Monoclinic Na2CdSiSe3S from first principles

This crystal was derived from Na2CdSiSe4 (I-42m; itself a constructed crystal) by replacing 25% of the Se by S in an ordered pattern.

Method
HSE06: hybrid DFT (VASP), gave the structure
r2SCAN: meta-GGA DFT (VASP), relaxed for itself
PET-OMAD-S: machine-learned potential, relaxed for itself

Computing times, on virtual CPUs of a shared Intel Xeon server
Method | k-points | One run
HSE06 (VASP) | 3×3×3 | not given
r2SCAN (VASP) | 5×5×5 | not given
r2SCAN+D3(BJ) (GPAW) | 5×5×5 | 6 min on 2 CPUs
TASK (GPAW) | 5×5×5 | 3.8 min on 2 CPUs
HSEsol (VASP) | 3×3×3 | not given
HSE06+BSE (VASP) | 5×5×5 | not given
PET-OMAD-S | n/a | under 1 s on 1 CPU
One run is the wall time to compute the 8-atom cell from scratch, at fixed geometry with those k-points, plus any analysis of its bands, orbitals and charges, which differs between methods. Semilocal runs correct the energies, forces and stresses of HSE06 (VASP) and HSEsol (VASP) for a coarse k-mesh, and a single run's time leaves them out. The time of a method with +BSE in its name includes its semilocal bands and screening, but not the run whose gap it borrows.

The formation energy's elemental references include the S8 molecule. The HSE06 k-mesh is coarse, which can put its gap about 0.05 eV off.

Structure
{"space_group": "Cm (No. 8)", "abc_angstrom": [6.645, 10.745, 6.151], "angles": [90, 121.27, 90], "sites": [["Na", "4b", 0.2608, 0.2312, 0.4901], ["Si", "2a", 0.5011, 0, 0.0045], ["S", "2a", 0.5332, 0, 0.6777], ["Se", "4b", 0.2929, 0.1701, 0.0048], ["Se", "2a", 0.8752, 0, 0.3494], ["Cd", "2a", 0.9831, 0, 0.9785]]}

Si has 1 S at 2.13 and 3 Se at 2.28 to 2.29 Å.

Stability
At 0 K, PET-OMAD-S finds no imaginary vibration in a supercell of 64 atoms.

Properties
Band gap (eV): HSE06 gives 2.85, r2SCAN gives 2.45
Formation energy (eV/atom): HSE06 gives −0.905, r2SCAN gives −0.960, PET-OMAD-S gives −0.802
Volume per atom (Å³): HSE06 gives 23.46, r2SCAN gives 23.21, PET-OMAD-S gives 22.50
Bulk modulus (GPa): PET-OMAD-S gives 28
Harmonic-mean electron mass (m_e): r2SCAN gives 0.250
Harmonic-mean hole mass (m_e): r2SCAN gives 0.83

In HSE06 the gap is indirect. Excitons were added by the Bethe-Salpeter equation (HSE06+BSE, in VASP), on r2SCAN bands moved rigidly to the gap of HSE06. The equation's k-mesh and limited bands can put its refractive index 5% off, or 10% near the absorption edge. HSE06's gap is often 1 to 3 eV too narrow in a wide-gap crystal, and about 1 eV in a thin film, which puts the excitons too low by as much, and an index up to 15% too high. In HSE06+BSE, the mean refractive index at 589 nm is 2.69.